Relaxed structures from a DFT study of P on N's site in GaAl7N8 (Cm)

They can include metastable forms and reference structures, such as a clean host or a free molecule. Learned potentials proposed many of the starting structures, and made any amorphous part.

A periodic cell (Al28Ga4N31P, charge +4), relaxed in r2SCAN:
64
Lattice="-5.0094 -6.2314 -5.3961 5.0094 -6.2314 5.3961 -5.0098 -6.2314 5.3975" pbc="T T T"
Al -5.05 -7.77 -2.696
Al -2.588 -9.375 -1.962
N -4.457 -9.362 -1.903
Al -2.505 -6.253 -1.787
N -4.41 -6.247 -1.781
Al -2.476 -3.14 -1.744
Al -0.408 -9.09 -0.44
N -1.985 -12.456 0.011
Ga -4.571 -9.312 -0.05
N -2.179 -9.343 -0.046
N -1.937 -6.277 0.023
N -1.874 -3.134 0.039
Al 0.012 -3.12 0.029
N -7.372 -9.532 0.11
N -4.578 -10.96 0.939
Al -2.53 -10.946 0.939
Al -2.508 -4.683 0.918
N 0.614 -4.682 0.932
N 0.61 -1.538 0.936
Al -6.632 -11.013 0.991
N 0.575 -8.132 0.964
N -4.445 -7.757 0.953
Al -2.547 -7.743 0.982
Al -5.011 -13.959 2.595
N -1.911 -14.057 2.736
N -6.91 -14.02 2.704
N -1.873 -10.907 2.694
Al -5.021 -7.815 2.736
N -1.91 -7.799 2.725
N -1.935 -4.691 2.717
Al -0.059 -4.709 2.684
N -6.796 -10.938 2.817
Al -0.039 -7.84 2.778
Al -4.919 -10.896 2.873
Al 0.004 -10.875 2.937
N -4.487 -15.533 3.416
Al -2.602 -15.616 3.544
N 0.605 -6.251 3.532
N -4.345 -12.501 3.585
Al -2.466 -12.508 3.608
N -4.372 -9.325 3.643
Al -2.489 -9.335 3.637
N -4.392 -6.222 3.556
Al -2.496 -6.232 3.62
Al 2.49 -6.245 3.565
N 0.629 -9.325 3.677
Ga -5.094 -6.354 5.282
Al 0.074 -6.351 5.295
N -1.919 -12.514 5.41
Al -0.014 -12.474 5.414
Ga -5.044 -12.396 5.351
N -1.963 -9.37 5.433
N -1.833 -6.292 5.387
Ga -0.017 -9.363 5.48
P -3.916 -16.153 6.271
N 0.616 -10.976 6.303
Al -2.506 -10.94 6.297
Al -2.501 -7.787 6.299
N 0.659 -7.759 6.284
Al 2.524 -7.835 6.328
Al -2.447 -14.01 6.358
Al -0.022 -10.927 8.046
N -1.903 -14.053 8.125
N -1.912 -10.937 8.085

A periodic cell (Al28Ga4N31P, charge -2), relaxed in r2SCAN:
64
Lattice="-5.0094 -6.2314 -5.3961 5.0094 -6.2314 5.3961 -5.0098 -6.2314 5.3975" pbc="T T T"
Al -4.96 -7.796 -2.69
N -4.38 -9.368 -1.817
Al -2.506 -9.34 -1.823
Al -2.518 -6.229 -1.781
Al -2.495 -3.127 -1.803
N -4.423 -6.263 -1.706
N -2.61 -12.367 -0.007
N -6.94 -9.327 -0.041
Ga -5.005 -9.293 -0.006
N -1.981 -9.283 -0.012
N -1.964 -6.229 0.02
Ga -0.016 -6.199 -0.001
N -1.948 -3.167 0.005
Al -0.019 -3.039 0.007
P 0.541 -11.12 0.789
Al -7.202 -10.964 0.872
Al -2.573 -10.83 0.935
Al -2.55 -7.761 0.935
N 0.595 -7.806 0.871
Al -2.527 -4.681 0.922
N 0.611 -4.63 0.881
N -4.509 -10.83 0.99
N -4.427 -7.756 0.964
N 0.827 -1.772 1.067
N -6.866 -13.996 2.745
Al -4.994 -13.995 2.68
N -1.862 -14.002 2.672
N -6.875 -10.92 2.745
N -1.873 -7.826 2.688
Al 0.004 -7.816 2.659
Al 0.011 -4.653 2.657
N -1.865 -4.633 2.684
Al -4.993 -10.885 2.759
N -1.965 -10.891 2.751
Al -5.037 -7.769 2.776
Al -0.085 -10.931 2.881
N -4.204 -6.211 3.365
N -4.403 -15.536 3.541
N 0.559 -6.236 3.454
Al -2.499 -15.563 3.565
N -4.379 -12.464 3.565
Al -2.498 -12.475 3.596
N -4.398 -9.352 3.615
Al -2.525 -9.325 3.623
N 0.623 -9.347 3.572
Al -2.38 -6.226 3.597
Al 2.464 -6.241 3.56
Ga -5.177 -6.743 5.123
Al -5.105 -15.45 5.281
N -1.92 -12.468 5.403
N -1.91 -9.367 5.389
Ga 0.014 -9.347 5.412
N -1.688 -6.286 5.364
Al 0.316 -6.221 5.37
Al -0.017 -12.48 5.464
Al 2.525 -7.774 6.248
Al -2.529 -14.04 6.272
Al -2.509 -10.893 6.296
N 0.601 -10.938 6.306
Al -2.384 -7.783 6.309
N 0.615 -7.822 6.348
N -1.95 -14.042 8.049
N -1.875 -10.906 8.095
Al 0.044 -10.908 8.099

A periodic cell (Al28Ga4N31P, charge -1, atomic moments summing to 0.6 μB), relaxed in r2SCAN:
64
Lattice="-5.0094 -6.2314 -5.3961 5.0094 -6.2314 5.3961 -5.0098 -6.2314 5.3975" pbc="T T T"
Al -4.993 -7.789 -2.68
N -4.385 -9.359 -1.837
Al -2.512 -9.336 -1.828
Al -2.515 -6.222 -1.79
Al -2.485 -3.124 -1.799
N -4.42 -6.265 -1.705
N -6.907 -9.327 -0.029
Ga -4.966 -9.323 -0.008
N -1.974 -9.292 -0.023
N -1.966 -6.227 0.015
Ga -0.019 -6.19 -0.005
N -1.934 -3.143 0.013
Al -5.018 -6.256 0.071
P 0.561 -11.05 0.821
Al -7.23 -10.936 0.888
N -4.408 -10.924 0.923
Al -2.475 -10.886 0.91
Al -2.541 -7.77 0.929
N 0.601 -7.782 0.886
Al -2.524 -4.676 0.917
N 0.606 -4.627 0.893
N -4.417 -7.773 0.966
N 0.702 -1.705 1.015
N -6.896 -13.997 2.713
Al -5.012 -13.987 2.67
N -1.887 -14.015 2.693
N -6.841 -10.914 2.738
Al -4.953 -10.912 2.717
N -1.876 -7.812 2.693
Al 0.009 -7.81 2.673
Al 0.003 -4.656 2.669
N -1.882 -4.65 2.693
N -1.954 -10.906 2.753
Al -5.035 -7.799 2.764
Al -0.08 -10.928 2.908
N -4.288 -6.212 3.399
N -4.414 -15.526 3.531
N 0.582 -6.229 3.525
Al -2.506 -15.573 3.586
N -4.382 -12.475 3.566
Al -2.503 -12.481 3.612
N -4.387 -9.377 3.588
Al -2.519 -9.334 3.61
N 0.626 -9.34 3.59
Al -2.441 -6.228 3.584
Al 2.467 -6.24 3.553
Ga -5.18 -6.642 5.15
Al -5.102 -15.415 5.275
N -1.912 -12.465 5.41
Al -5.024 -9.304 5.375
N -1.939 -9.35 5.398
Ga -0.005 -9.339 5.417
N -1.778 -6.279 5.363
Al 0.12 -6.247 5.357
N 2.848 -6.232 5.375
Al -2.516 -14.036 6.278
Al -2.514 -10.899 6.294
N 0.598 -10.928 6.311
Al -2.468 -7.779 6.303
N 0.612 -7.77 6.321
Al 2.488 -7.809 6.298
N -1.943 -14.035 8.062
N -1.895 -10.903 8.093
Al 0.015 -10.893 8.094

A periodic cell (Al28Ga4N31P, charge +1, atomic moments summing to 0.7 μB), relaxed in r2SCAN:
64
Lattice="-5.0094 -6.2314 -5.3961 5.0094 -6.2314 5.3961 -5.0098 -6.2314 5.3975" pbc="T T T"
Al -5.014 -7.761 -2.698
N -4.387 -9.336 -1.892
Al -2.518 -9.331 -1.859
Al -2.506 -6.206 -1.801
Al -2.478 -3.118 -1.796
N -4.418 -6.247 -1.734
Ga -4.939 -9.309 -0.054
N -6.884 -9.312 -0.035
N -1.98 -9.303 -0.039
Al -5.011 -6.24 0.048
N -1.953 -6.218 0.004
Ga -0.017 -6.189 -0.01
N -1.896 -3.109 0.009
Al -7.092 -10.916 0.903
N -4.415 -10.926 0.908
Al -2.488 -10.886 0.905
P 0.687 -10.893 0.937
N -4.391 -7.759 0.922
Al -2.521 -7.759 0.914
N 0.611 -7.811 0.9
Al -2.511 -4.659 0.905
N 0.621 -4.633 0.916
N 0.616 -1.578 0.906
N -6.915 -13.987 2.686
Al -5.017 -13.971 2.654
N -1.891 -14.004 2.693
Al -4.929 -10.897 2.737
N -1.974 -10.891 2.746
Al -5.02 -7.815 2.663
N -1.89 -7.795 2.688
Al -0.001 -7.8 2.694
N -1.908 -4.659 2.696
Al -0.013 -4.662 2.682
N -6.807 -10.899 2.753
Al -0.116 -10.893 2.984
N -4.417 -15.53 3.52
N -4.375 -6.254 3.48
N 0.598 -6.222 3.542
Al 2.475 -6.225 3.538
Al -2.503 -15.564 3.583
N -4.38 -12.473 3.573
Al -2.507 -12.481 3.618
N -4.412 -9.32 3.61
Al -2.53 -9.309 3.613
N 0.628 -9.316 3.619
Al -2.469 -6.228 3.583
Al -5.146 -15.36 5.21
Ga -5.132 -6.416 5.206
Al 0.085 -6.251 5.347
N -1.904 -12.459 5.41
Al -5.012 -9.36 5.392
N -1.957 -9.335 5.404
Ga -0.01 -9.318 5.442
N -1.802 -6.269 5.353
N 2.989 -6.241 5.36
Al -2.492 -14.029 6.287
Al -2.496 -10.899 6.296
N 0.61 -10.926 6.312
Al -2.486 -7.758 6.284
Al 2.5 -7.803 6.309
N 0.632 -7.742 6.313
N -1.906 -14.024 8.084
N -1.89 -10.898 8.089
Al 0.004 -10.893 8.08

A periodic cell (Al28Ga4N31P, charge +3, atomic moments summing to 0.6 μB), relaxed in r2SCAN:
64
Lattice="-5.0094 -6.2314 -5.3961 5.0094 -6.2314 5.3961 -5.0098 -6.2314 5.3975" pbc="T T T"
Al -5.032 -7.777 -2.689
N -4.406 -9.352 -1.889
Al -2.508 -9.352 -1.92
N -4.422 -6.252 -1.764
Al -2.513 -6.233 -1.781
Al -2.462 -3.127 -1.766
Al -0.256 -9.037 -0.239
N -1.961 -12.453 0.006
Ga -4.539 -9.306 -0.045
N -2.099 -9.322 -0.025
N -1.97 -6.221 0.014
Ga -0.036 -6.149 -0.005
N -1.882 -3.113 0.027
Al 0.01 -3.106 0.022
N -7.504 -9.621 0.158
N -4.569 -10.954 0.934
Al -2.499 -10.931 0.928
N -4.414 -7.753 0.947
N 0.508 -7.762 0.901
Al -2.516 -4.661 0.913
N 0.616 -4.619 0.929
N 0.613 -1.555 0.932
Al -6.634 -11.042 1.004
Al -2.514 -7.716 0.964
Al -5.017 -13.954 2.624
N -6.915 -13.992 2.688
N -1.886 -10.913 2.698
Al -5.03 -7.811 2.703
N -1.899 -7.795 2.717
Al -0.02 -7.791 2.697
N -1.926 -4.673 2.724
Al -0.033 -4.683 2.684
N -1.905 -14.069 2.754
N -6.778 -10.926 2.827
Al -4.904 -10.89 2.871
Al -0.011 -10.897 2.921
N -4.516 -15.519 3.48
N -4.382 -6.229 3.518
N 0.62 -6.23 3.542
Al -2.632 -15.62 3.569
N -4.348 -12.48 3.582
Al -2.477 -12.511 3.625
N -4.373 -9.308 3.632
Al -2.487 -9.324 3.623
N 0.644 -9.318 3.588
Al -2.478 -6.237 3.606
Al 2.502 -6.238 3.556
Ga -5.05 -6.356 5.275
Al 0.1 -6.354 5.295
N -1.92 -12.537 5.421
Al -0.022 -12.476 5.429
N -1.945 -9.376 5.413
Ga -0.003 -9.354 5.436
N -1.795 -6.321 5.37
P -3.961 -16.763 6.141
Al -2.613 -14.03 6.349
N 0.606 -10.951 6.306
Al -2.509 -10.941 6.294
Al -2.495 -7.8 6.293
N 0.668 -7.768 6.295
Al 2.535 -7.824 6.335
N -1.911 -14.047 8.094
N -1.907 -10.926 8.082
Al -0.026 -10.901 8.06

A periodic cell (Al28Ga4N31P, charge +6), relaxed in r2SCAN:
64
Lattice="-5.0094 -6.2314 -5.3961 5.0094 -6.2314 5.3961 -5.0098 -6.2314 5.3975" pbc="T T T"
Al -5.04 -7.782 -2.7
Al -2.647 -9.502 -1.937
Al -7.38 -9.388 -1.896
N -4.508 -9.386 -1.896
N -4.411 -6.259 -1.778
Al -2.528 -6.231 -1.819
Al -2.475 -3.166 -1.784
Al -0.99 -8.176 -0.649
N -1.956 -12.465 0.005
N -7.368 -9.449 0.031
Ga -4.524 -9.315 -0.027
N -2.297 -9.316 -0.02
N -1.841 -6.434 -0.013
N -1.86 -3.184 0.009
Al 0.033 -3.112 0.035
N 0.522 -8.064 0.763
Al -6.722 -10.982 0.931
N -4.602 -10.978 0.919
Al -2.522 -10.948 0.922
Al -2.472 -4.726 0.906
N -4.525 -7.741 0.983
N 0.665 -4.624 0.969
N 0.667 -1.551 0.967
Al -2.674 -7.756 1.11
Al -4.861 -13.989 2.575
N -1.915 -14.044 2.687
N -1.915 -10.921 2.689
Al -0.029 -7.888 2.679
Al -0.04 -4.759 2.695
N -1.918 -4.745 2.704
N -6.851 -10.953 2.752
Al -4.948 -10.907 2.819
Al -5.046 -7.826 2.778
N -1.904 -7.826 2.755
N -6.781 -14.109 2.873
Al -0.083 -10.931 2.909
N 0.644 -9.399 3.535
N 0.607 -6.315 3.512
N -4.354 -12.514 3.575
Al -2.464 -12.502 3.592
N -4.388 -9.355 3.645
Al 2.493 -6.28 3.572
N -4.373 -6.248 3.601
Al -2.506 -9.357 3.651
Al -2.48 -6.274 3.655
N -4.462 -15.574 3.82
Ga -5.058 -6.36 5.333
Al 0.074 -6.372 5.293
N -1.92 -12.484 5.388
Al -0.024 -12.454 5.431
Ga -4.871 -12.312 5.396
N -1.915 -9.373 5.434
Ga 0.023 -9.409 5.401
N -1.823 -6.315 5.416
P -4.065 -15.837 5.494
Al -2.372 -13.987 6.345
Al -2.454 -10.924 6.308
Al 2.56 -7.854 6.27
Al -2.442 -7.819 6.331
N 0.69 -7.824 6.261
N 0.648 -10.97 6.358
N -1.917 -14.071 8.12
N -1.883 -10.974 8.093
Al -0.008 -10.963 8.131

A periodic cell (Al28Ga4N31P, charge +5, atomic moments summing to 0.6 μB), relaxed in r2SCAN:
64
Lattice="-5.0094 -6.2314 -5.3961 5.0094 -6.2314 5.3961 -5.0098 -6.2314 5.3975" pbc="T T T"
Al -5.025 -7.795 -2.702
Al -2.657 -9.502 -1.927
Al -7.365 -9.378 -1.911
N -4.519 -9.403 -1.874
Al -2.541 -6.236 -1.819
Al -2.493 -3.177 -1.797
N -4.41 -6.288 -1.75
Al -0.992 -8.164 -0.662
N -7.333 -9.419 0.015
Ga -4.549 -9.304 -0.006
N -2.288 -9.311 -0.016
N -1.843 -6.432 -0.014
N -1.872 -3.196 0
Al 0.028 -3.11 0.034
Ga -0.01 -12.445 0.148
N 0.547 -7.997 0.749
Al -6.739 -10.982 0.926
N -4.612 -10.976 0.915
Al -2.518 -10.959 0.92
Al -2.478 -4.731 0.907
N -4.528 -7.732 1.016
N 0.661 -4.629 0.969
N 0.677 -1.62 0.976
Al -2.675 -7.757 1.111
Al -4.86 -13.992 2.557
N -1.906 -14.038 2.674
N -6.851 -10.961 2.748
Al -0.054 -11.016 2.714
N -1.94 -10.921 2.692
Al -0.03 -7.903 2.673
N -1.921 -4.751 2.705
Al -0.041 -4.772 2.696
Al -4.946 -10.904 2.811
Al -5.043 -7.796 2.835
N -1.91 -7.822 2.76
N -6.783 -14.112 2.874
N 0.626 -9.455 3.477
N 0.606 -6.328 3.507
N -4.356 -12.514 3.563
Al -2.46 -12.495 3.585
N -4.389 -9.357 3.647
Al -2.499 -9.373 3.647
Al 2.502 -6.286 3.588
Al -2.507 -6.274 3.673
N -4.396 -6.225 3.692
N -4.44 -15.531 3.781
Al 0.08 -6.375 5.291
N -1.917 -12.476 5.387
Al -0.02 -12.45 5.43
Ga -4.863 -12.313 5.39
N -1.907 -9.381 5.429
Ga 0.026 -9.44 5.356
N -1.818 -6.323 5.421
N 3.017 -6.247 5.396
P -4.047 -15.774 5.466
N 0.68 -7.846 6.24
Al -2.454 -10.921 6.31
Al 2.557 -7.853 6.253
Al -2.453 -7.835 6.325
Al -2.356 -13.971 6.351
N 0.645 -10.974 6.373
N -1.917 -14.074 8.127
N -1.887 -10.97 8.099
Al -0.005 -10.964 8.159

A periodic cell (Al28Ga4N31P), relaxed in r2SCAN:
64
Lattice="-5.0094 -6.2314 -5.3961 5.0094 -6.2314 5.3961 -5.0098 -6.2314 5.3975" pbc="T T T"
Al -5.007 -7.777 -2.671
Al -7.53 -9.387 -1.796
N -4.38 -9.346 -1.842
Al -2.49 -9.328 -1.842
N -4.319 -6.271 -1.759
Al -2.435 -6.254 -1.756
Al -2.405 -3.093 -1.752
N -1.902 -9.32 -0.061
Ga -0.006 -12.444 0.007
N -6.962 -9.336 -0.004
Ga -5.028 -9.314 -0.015
Al -4.993 -6.239 0.01
N -1.952 -6.232 0.05
Ga -0.023 -6.238 0.054
N -1.898 -3.114 0.056
Al -0.015 -3.106 0.056
Al -2.607 -10.9 0.663
Al -7.432 -10.909 0.893
N -4.471 -10.932 0.88
N 0.714 -10.876 0.885
N -4.386 -7.765 0.94
Al -2.498 -7.806 0.929
N 0.601 -7.842 0.945
Al -2.51 -4.669 0.929
N 0.623 -4.642 0.932
N 0.602 -1.566 0.945
N -1.9 -14.09 2.728
N -6.895 -14.009 2.705
Al -5.019 -14.044 2.7
N -6.896 -10.909 2.723
Al -4.952 -10.908 2.72
P -1.867 -10.899 2.716
Al 0.341 -10.902 2.717
Al -5.021 -7.762 2.705
Al 0.003 -7.805 2.726
N -1.898 -7.728 2.731
N -1.891 -4.669 2.712
Al 0.005 -4.67 2.707
Al 2.491 -6.251 3.549
N -4.419 -15.59 3.599
N -4.453 -12.51 3.608
N -4.49 -9.301 3.646
N 0.728 -9.303 3.603
N -4.386 -6.22 3.563
Al -2.496 -6.19 3.605
N 0.594 -6.23 3.592
Al -2.588 -12.675 3.736
Al -2.616 -9.134 3.733
N 3.049 -6.26 5.329
Al -5 -15.597 5.406
Ga 0.002 -9.342 5.399
Al -0.008 -6.255 5.387
N -1.898 -6.244 5.396
N -1.902 -12.514 5.472
N -1.958 -9.298 5.471
Al -2.515 -14.055 6.346
Al -2.497 -10.909 6.298
N 0.603 -10.936 6.324
N 0.619 -7.751 6.331
Al 2.507 -7.778 6.324
Al -2.515 -7.749 6.347
N -1.886 -14.023 8.098
N -1.905 -10.909 8.095
Al -0.01 -10.907 8.101

A periodic cell (Al28Ga4N31P, charge +2), relaxed in r2SCAN:
64
Lattice="-5.0094 -6.2314 -5.3961 5.0094 -6.2314 5.3961 -5.0098 -6.2314 5.3975" pbc="T T T"
Al -5.007 -7.803 -2.679
N -4.376 -9.381 -1.861
Al -2.482 -9.349 -1.852
N -4.287 -6.331 -1.762
Al -1.808 -3.096 -1.751
Al -2.409 -6.359 -1.709
N -1.89 -9.294 -0.072
N -6.927 -9.316 -0.026
Ga -4.992 -9.326 -0.036
Ga 0.013 -6.25 0.032
Al -5 -6.237 -0.008
N -1.918 -6.222 0.047
N -1.894 -3.116 0.066
Al 0.009 -3.121 0.155
Al -2.501 -10.85 0.716
Al -7.415 -10.897 0.762
N 0.735 -10.892 0.812
N -4.392 -10.95 0.905
N 0.593 -7.859 0.94
N -4.395 -7.764 0.901
Al -2.52 -7.787 0.9
Al -2.528 -4.669 0.92
N 0.609 -4.678 0.945
N 0.601 -1.548 0.944
Al 0.839 -11.023 2.636
Al -5.019 -7.678 2.634
Al -4.973 -14.054 2.669
N -6.85 -14.025 2.697
N -1.898 -14.024 2.703
Al -4.966 -10.97 2.665
N -7.059 -10.929 2.701
Al -0.153 -7.83 2.661
N -2.034 -7.694 2.71
Al -0.011 -4.715 2.713
N -1.902 -4.645 2.7
P -1.576 -10.645 2.839
N -0.071 -9.629 3.399
N -4.398 -15.579 3.579
Al -2.507 -15.577 3.577
N -4.365 -12.473 3.555
N -4.681 -9.325 3.623
N 0.565 -6.32 3.569
Al 2.463 -6.254 3.566
N -4.407 -6.203 3.559
Al -2.523 -6.152 3.595
Al -2.474 -12.585 3.733
Al -2.775 -9.057 3.766
Al -4.991 -15.591 5.372
Ga -0.148 -9.393 5.397
Al 0.017 -6.28 5.365
N -1.871 -6.242 5.376
N 3.032 -6.238 5.363
Ga 4.981 -6.224 5.385
N -1.9 -12.503 5.485
N -2.093 -9.294 5.494
Al -2.529 -14.055 6.335
Al -2.527 -10.923 6.33
N 0.585 -10.931 6.294
N 0.601 -7.815 6.26
Al 2.489 -7.781 6.303
Al -2.519 -7.721 6.359
N -1.904 -14.016 8.094
N -1.909 -10.928 8.104
Al -0.017 -10.89 8.09

A periodic cell (Al28Ga4N31P, charge +2, atomic moments summing to 1.3 μB), relaxed in r2SCAN:
64
Lattice="-5.0094 -6.2314 -5.3961 5.0094 -6.2314 5.3961 -5.0098 -6.2314 5.3975" pbc="T T T"
Al -5.007 -7.787 -2.696
N -4.386 -9.343 -1.852
Al -2.495 -9.329 -1.861
Al -7.536 -9.385 -1.813
N -4.366 -6.262 -1.775
Al -2.442 -6.273 -1.756
Al -2.42 -3.072 -1.752
N -1.905 -9.313 -0.073
N -6.964 -9.333 -0.024
Ga -5.027 -9.309 -0.032
Al -5.005 -6.232 0.018
N -1.962 -6.231 0.034
Ga -0.032 -6.226 0.049
N -1.909 -3.114 0.039
Al -0.025 -3.112 0.052
Al -2.608 -10.901 0.568
Al -7.437 -10.909 0.838
N 0.687 -10.872 0.847
N -4.456 -10.931 0.893
N -4.396 -7.765 0.921
Al -2.515 -7.807 0.901
N 0.599 -7.833 0.923
Al -2.524 -4.667 0.914
N 0.612 -4.641 0.922
N 0.6 -1.566 0.925
N -6.9 -14.002 2.7
Al -5.021 -14.04 2.679
N -1.905 -14.036 2.707
N -6.982 -10.907 2.703
Al -5.022 -10.902 2.698
P -1.807 -10.894 2.66
Al 0.574 -10.902 2.681
Al -5.025 -7.76 2.682
N -1.906 -7.782 2.708
Al 0.002 -7.791 2.701
N -1.893 -4.669 2.692
Al 0.004 -4.67 2.699
N -4.382 -6.228 3.545
Al 2.486 -6.248 3.531
N -4.416 -15.577 3.578
N -4.449 -12.472 3.578
N -4.488 -9.328 3.62
N 0.676 -9.306 3.589
Al -2.501 -6.192 3.59
N 0.588 -6.231 3.58
Al -2.624 -12.716 3.798
Al -2.651 -9.096 3.796
N 3.048 -6.267 5.314
Al -5.005 -15.575 5.372
Ga -0.009 -9.343 5.41
Al -0.007 -6.261 5.369
N -1.899 -6.244 5.378
N -1.909 -12.5 5.473
N -1.962 -9.307 5.477
Al -2.519 -14.059 6.342
Al -2.512 -10.906 6.315
N 0.596 -10.932 6.311
Al 2.493 -7.778 6.295
Al -2.518 -7.742 6.342
N 0.612 -7.75 6.316
N -1.893 -14.028 8.093
N -1.905 -10.908 8.094
Al -0.01 -10.906 8.089
Ga -0.01 -12.46 10.768

A periodic cell (Al28Ga4N31P, charge +4), relaxed in r2SCAN:
64
Lattice="-5.0094 -6.2314 -5.3961 5.0094 -6.2314 5.3961 -5.0098 -6.2314 5.3975" pbc="T T T"
Al -5.009 -7.782 -2.682
N -4.392 -9.363 -1.871
Al -2.497 -9.36 -1.876
Al -7.517 -9.373 -1.827
N -4.356 -6.272 -1.787
Al -2.45 -6.346 -1.7
Al -1.859 -3.086 -1.739
N -1.899 -9.307 -0.112
N -6.926 -9.323 -0.041
Ga -4.997 -9.331 -0.045
Ga -0.022 -6.239 0.036
N -1.951 -6.239 0.064
N -1.968 -3.124 0.084
Al -0.109 -3.139 0.225
Al -7.43 -10.901 0.74
Al -2.502 -10.853 0.673
N 0.718 -10.894 0.82
Al -2.558 -7.827 0.821
N -4.37 -10.934 0.929
N -4.418 -7.756 0.892
N 0.604 -7.849 0.905
Al -2.569 -4.694 0.93
N 0.596 -4.678 0.95
N 0.607 -1.576 0.927
Al 0.892 -10.979 2.636
Al -5.058 -7.7 2.618
Al -5.002 -14.067 2.684
N -6.871 -14.013 2.738
N -1.903 -13.999 2.695
Al -5.026 -10.975 2.661
N -7.076 -10.924 2.696
P -1.467 -9.863 2.737
N -1.972 -8.057 2.667
Al 0.052 -7.774 2.657
N -1.9 -4.716 2.698
Al -0.007 -4.703 2.724
N 0.089 -9.525 3.455
N -4.393 -15.596 3.57
N -4.415 -12.465 3.559
N -4.362 -6.271 3.55
N 0.574 -6.281 3.598
Al -2.5 -6.208 3.623
Al 2.479 -6.244 3.591
Al -2.594 -12.663 3.745
N -4.77 -9.344 3.657
Al -2.984 -9.098 4.061
Al -4.993 -15.597 5.353
N -1.917 -12.458 5.418
Al -0.012 -12.45 5.375
N -1.867 -6.267 5.379
Al 0.023 -6.272 5.395
Ga -5.015 -6.241 5.389
N 3.055 -6.238 5.393
Ga -0.117 -9.376 5.457
N -2.049 -9.3 5.598
Al -2.517 -14.049 6.297
N 0.567 -10.945 6.308
N 0.59 -7.792 6.294
Al 2.459 -7.773 6.311
Al -2.531 -10.933 6.367
Al -2.511 -7.716 6.414
N -1.941 -14.009 8.083
N -1.898 -10.95 8.124
Al -0.004 -10.919 8.1

A periodic cell (Al28Ga4N31P, charge +4, atomic moments summing to 1.2 μB), relaxed in r2SCAN:
64
Lattice="-5.0094 -6.2314 -5.3961 5.0094 -6.2314 5.3961 -5.0098 -6.2314 5.3975" pbc="T T T"
Al -5.003 -7.797 -2.68
N -4.382 -9.369 -1.847
Al -2.493 -9.362 -1.838
N -4.319 -6.295 -1.773
Al -2.415 -6.376 -1.695
Al -1.815 -3.074 -1.746
N -6.948 -9.311 -0.031
Ga -5.017 -9.312 -0.034
N -1.898 -9.321 -0.018
Al -5.006 -6.227 -0.009
Ga -0.007 -6.24 0.047
N -1.935 -6.235 0.057
N -1.921 -3.119 0.064
Al -0.034 -3.133 0.182
Al -2.583 -10.884 0.64
Al -7.424 -10.896 0.744
N -4.419 -10.945 0.919
N 0.693 -10.891 0.853
N 0.586 -7.851 0.941
N -4.413 -7.755 0.9
Al -2.544 -7.79 0.901
Al -2.541 -4.676 0.922
N 0.604 -1.564 0.938
N 0.599 -4.675 0.955
Al -5.055 -7.658 2.618
Al -4.988 -14.061 2.681
N -6.864 -14.039 2.711
N -1.898 -14.01 2.692
Al -5.007 -10.97 2.669
Al 0.978 -11 2.656
N -7.061 -10.924 2.704
Al -0.118 -7.785 2.663
N -2.023 -7.746 2.714
N -1.905 -4.653 2.697
Al -0.013 -4.701 2.725
P -1.391 -10.474 2.917
N 0.008 -9.607 3.416
N -4.407 -15.581 3.59
Al -2.518 -15.584 3.573
N -4.39 -12.463 3.559
N -4.705 -9.325 3.624
N 0.559 -6.301 3.586
N -4.404 -6.216 3.568
Al 2.454 -6.248 3.57
Al -2.528 -6.146 3.598
Al -2.551 -12.661 3.741
Al -2.887 -8.935 3.847
Al -4.993 -15.587 5.38
N -1.908 -12.471 5.441
N -1.891 -6.252 5.379
Al -0.004 -6.282 5.372
N 3.035 -6.243 5.381
Ga 4.984 -6.235 5.395
Ga -0.118 -9.379 5.453
N -2.076 -9.317 5.459
Al -2.541 -14.046 6.324
Al -2.542 -10.924 6.343
N 0.576 -10.933 6.303
N 0.589 -7.801 6.278
Al 2.474 -7.787 6.301
Al -2.526 -7.727 6.375
N -1.924 -14.005 8.085
N -1.914 -10.929 8.111
Al -0.021 -10.893 8.102

A periodic cell (Al28Ga4N31P, charge -2), relaxed in r2SCAN:
64
Lattice="-5.0094 -6.2314 -5.3961 5.0094 -6.2314 5.3961 -5.0098 -6.2314 5.3975" pbc="T T T"
Al -5.048 -7.739 -2.613
Al -2.479 -9.329 -1.867
Al -7.53 -9.391 -1.779
N -4.37 -9.339 -1.847
Al -2.428 -6.264 -1.755
N -4.306 -6.25 -1.727
Al -2.293 -3.087 -1.738
N -1.906 -9.322 -0.073
Ga -0.052 -12.389 0.015
Al 0.007 -9.359 0.007
N -6.948 -9.331 0.009
Ga -5.016 -9.322 -0.017
N -1.904 -6.262 0.024
Al -4.969 -6.183 0.037
Ga 0.004 -6.267 0.054
N -1.761 -3.122 0.065
Al -2.612 -10.904 0.669
N -4.471 -10.956 0.859
Al -7.429 -10.905 0.889
N 0.722 -10.846 0.877
N 0.607 -7.865 0.948
N -4.377 -7.767 0.913
Al -2.492 -7.794 0.917
Al -2.369 -4.678 0.942
N 0.586 -4.749 0.991
N 0.454 -1.401 1.046
Al -5.004 -14.061 2.662
N -6.894 -14.009 2.678
N -6.9 -10.942 2.706
Al -4.982 -10.935 2.683
P -1.835 -10.872 2.714
Al 0.401 -10.874 2.733
Al -5.032 -7.741 2.667
N -1.895 -7.732 2.72
Al 0.02 -4.696 2.732
N -1.923 -14.091 2.763
Al 0.031 -7.845 2.752
N -1.853 -4.67 2.771
N -4.599 -9.318 3.501
Al 2.487 -6.231 3.527
N -4.417 -15.594 3.609
N -4.444 -12.515 3.59
N 0.865 -9.3 3.564
N 0.597 -6.253 3.609
N -4.38 -6.236 3.592
Al -2.488 -6.201 3.617
Al -2.586 -12.655 3.733
Al -2.716 -9.118 3.694
N 3.026 -6.243 5.306
Ga -0.047 -9.505 5.399
Al 0.007 -6.317 5.397
N -1.892 -6.245 5.41
N -1.897 -12.506 5.465
Al -4.786 -9.313 5.474
N -2.85 -9.207 5.462
Al -2.462 -10.823 6.234
Al -2.516 -14.041 6.343
N 0.688 -7.767 6.339
Al 2.564 -7.811 6.308
N 0.821 -11.06 6.429
Al -2.655 -7.686 6.361
N -1.877 -13.983 8.078
N -1.879 -10.896 8.072
Al 0.032 -10.916 8.084
